Relaxed crystal structures

Li4MnCr3O8 (C2/m), relaxed in r2SCAN+U:
{"group": "C2/m", "cell": {"a": 10.27, "b": 5.751, "c": 5.82, "beta": 124.76}, "sites": [["Li", "2a", 0, 0, 0], ["Li", "2b", 0, 0.5, 0], ["Li", "4f", 0.25, 0.25, 0.5], ["Mn", "2c", 0, 0, 0.5], ["Cr", "2d", 0, 0.5, 0.5], ["Cr", "4e", 0.25, 0.25, 0], ["O", "4i", 0.2583, 0, 0.7733], ["O", "4i", 0.2623, 0, 0.2506], ["O", "8j", 0.0117, 0.2438, 0.7433]]}

LiMn4O8 (Cm), relaxed in r2SCAN+U:
{"group": "Cm", "cell": {"a": 10.366, "b": 5.691, "c": 5.742, "beta": 126.18}, "sites": [["Li", "2a", 0.125, 0, 0.875], ["Mn", "2a", 0.5079, 0, 0.5054], ["Mn", "2a", 0.5072, 0, 0.0089], ["Mn", "4b", 0.256, 0.2524, 0.5039], ["O", "2a", 0.276, 0, 0.7508], ["O", "2a", 0.7345, 0, 0.2584], ["O", "2a", 0.252, 0, 0.2841], ["O", "2a", 0.7627, 0, 0.7219], ["O", "4b", 0.4871, 0.2246, 0.738], ["O", "4b", 0.529, 0.2221, 0.2733]]}

LiMn3CrO8 (R3m), relaxed in r2SCAN+U:
{"group": "R3m", "cell": {"a": 5.724, "c": 14.336}, "sites": [["Li", "3a", 0, 0, 0.125], ["Cr", "3a", 0, 0, 0.5039], ["Mn", "9b", 0.1681, 0.8319, 0.3359], ["O", "3a", 0, 0, 0.2663], ["O", "3a", 0, 0, 0.7379], ["O", "9b", 0.8499, 0.1501, 0.412], ["O", "9b", 0.1486, 0.8514, 0.5954]]}

LiMn3Cr2O8 (Cm), relaxed in r2SCAN+U:
{"group": "Cm", "cell": {"a": 10.211, "b": 5.942, "c": 6.02, "beta": 126.6}, "sites": [["Li", "2a", 0.125, 0, 0.875], ["Mn", "2a", 0.8655, 0, 0.0976], ["Mn", "2a", 0.4942, 0, 0.4836], ["Mn", "2a", 0.4941, 0, -0.0217], ["Cr", "4b", 0.2472, 0.2478, 0.4846], ["O", "2a", 0.2616, 0, 0.7222], ["O", "2a", 0.731, 0, 0.2471], ["O", "2a", 0.2655, 0, 0.2833], ["O", "2a", 0.7256, 0, 0.6807], ["O", "4b", 0.4883, 0.2225, 0.746], ["O", "4b", 0.5049, 0.221, 0.2251]]}

LiMn3Cr2O8 (P1), relaxed in r2SCAN+U:
{"group": "P1", "cell": {"a": 5.999, "b": 5.986, "c": 5.861, "alpha": 60.15, "beta": 59.56, "gamma": 58.52}, "sites": [["Li", "1a", 0.125, 0.125, 0.125], ["Mn", "1a", 0.9023, 0.8742, 0.8564], ["Mn", "1a", 0.5176, 0.4967, 0.4907], ["Mn", "1a", 0.0227, 0.4951, 0.4919], ["Cr", "1a", 0.5167, 0.4964, -0.0036], ["Cr", "1a", 0.516, 0.0014, 0.4924], ["O", "1a", 0.2765, 0.2705, 0.254], ["O", "1a", 0.2483, 0.2528, 0.7172], ["O", "1a", 0.7188, 0.2601, 0.268], ["O", "1a", 0.2645, 0.7017, 0.2738], ["O", "1a", 0.7562, 0.7254, 0.7332], ["O", "1a", 0.7816, 0.7411, 0.2726], ["O", "1a", 0.3191, 0.7339, 0.7175], ["O", "1a", 0.7675, 0.2951, 0.7129]]}

LiMn2Cr3O8 (R3m), relaxed in r2SCAN+U:
{"group": "R3m", "cell": {"a": 5.925, "c": 14.341}, "sites": [["Li", "3a", 0, 0, 0.125], ["Mn", "3a", 0, 0, 0.8692], ["Mn", "3a", 0, 0, 0.4937], ["Cr", "9b", 0.165, 0.835, 0.329], ["O", "3a", 0, 0, 0.2591], ["O", "3a", 0, 0, 0.7307], ["O", "9b", 0.8538, 0.1462, 0.4116], ["O", "9b", 0.1456, 0.8544, 0.5801]]}

LiMn2Cr3O8 (R3m), relaxed in PBE+U:
{"group": "R3m", "cell": {"a": 5.998, "c": 14.603}, "sites": [["Li", "3a", 0, 0, 0.125], ["Mn", "3a", 0, 0, 0.868], ["Mn", "3a", 0, 0, 0.493], ["Cr", "9b", 0.1646, 0.8354, 0.3286], ["O", "3a", 0, 0, 0.259], ["O", "3a", 0, 0, 0.7298], ["O", "9b", 0.8536, 0.1464, 0.41], ["O", "9b", 0.1463, 0.8537, 0.5806]]}

LiMn2CrO6 (R3), relaxed in r2SCAN+U:
{"group": "R3", "cell": {"a": 4.884, "c": 13.472}, "sites": [["Li", "3a", 0, 0, 0.365], ["Cr", "3a", 0, 0, 0.6482], ["Mn", "3a", 0, 0, 0.1573], ["Mn", "3a", 0, 0, 0.844], ["O", "9b", 0.3152, 0.0057, 0.2449], ["O", "9b", 0.6893, 0.9752, 0.7533]]}

MnCr2O5 (C2/c), relaxed in r2SCAN+U:
{"group": "C2/c", "cell": {"a": 9.774, "b": 4.93, "c": 7.019, "beta": 112.27}, "sites": [["Mn", "4a", 0, 0, 0], ["Cr", "8f", 0.1248, 0.4908, 0.2168], ["O", "8f", 0.9186, 0.3319, 0.0511], ["O", "8f", 0.6848, 0.6485, 0.1474], ["O", "4e", 0, 0.8119, 0.25]]}

Li2Mn3CrO8 (C2/m), relaxed in r2SCAN+U:
{"group": "C2/m", "cell": {"a": 10.386, "b": 5.715, "c": 5.781, "beta": 125.65}, "sites": [["Li", "4i", 0.1134, 0, 0.8599], ["Mn", "2d", 0, 0.5, 0.5], ["Cr", "2b", 0, 0.5, 0], ["Mn", "4f", 0.25, 0.25, 0.5], ["O", "4i", 0.2633, 0, 0.7367], ["O", "4i", 0.2408, 0, 0.2744], ["O", "8j", 0.476, 0.2283, 0.7186]]}

LiMn4CrO8 (Cm), relaxed in r2SCAN+U:
{"group": "Cm", "cell": {"a": 10.52, "b": 5.794, "c": 5.838, "beta": 123.62}, "sites": [["Li", "2a", 0.125, 0, 0.875], ["Mn", "2a", 0.8576, 0, 0.0917], ["Cr", "2a", 0.4913, 0, 0.4836], ["Mn", "2a", 0.4913, 0, -0.0238], ["Mn", "4b", 0.2425, 0.2474, 0.4815], ["O", "2a", 0.2702, 0, 0.7366], ["O", "2a", 0.7153, 0, 0.2294], ["O", "2a", 0.2642, 0, 0.2863], ["O", "2a", 0.7195, 0, 0.674], ["O", "4b", 0.4939, 0.2217, 0.7429], ["O", "4b", 0.4937, 0.2217, 0.225]]}

LiMn3O6 (P1), relaxed in r2SCAN+U:
{"group": "P1", "cell": {"a": 5.377, "b": 5.227, "c": 5.475, "alpha": 55.19, "beta": 52.94, "gamma": 54.99}, "sites": [["Li", "1a", 0.365, 0.365, 0.365], ["Mn", "1a", 0.636, 0.6678, 0.6282], ["Mn", "1a", 0.1487, 0.1729, 0.1471], ["Mn", "1a", 0.834, 0.8532, 0.8332], ["O", "1a", 0.5494, 0.9698, 0.2038], ["O", "1a", 0.2291, 0.585, 0.9045], ["O", "1a", 0.9291, 0.2573, 0.543], ["O", "1a", 0.4398, 0.0396, 0.7732], ["O", "1a", 0.7804, 0.4434, 0.0484], ["O", "1a", 0.0322, 0.7844, 0.4321]]}

LiMn3CrO8 (R3m), relaxed in r2SCAN:
{"group": "R3m", "cell": {"a": 5.698, "c": 14.224}, "sites": [["Li", "3a", 0, 0, 0.125], ["Cr", "3a", 0, 0, 0.5045], ["Mn", "9b", 0.1683, 0.8317, 0.3353], ["O", "3a", 0, 0, 0.2659], ["O", "3a", 0, 0, 0.738], ["O", "9b", 0.8501, 0.1499, 0.4122], ["O", "9b", 0.1501, 0.8499, 0.5953]]}
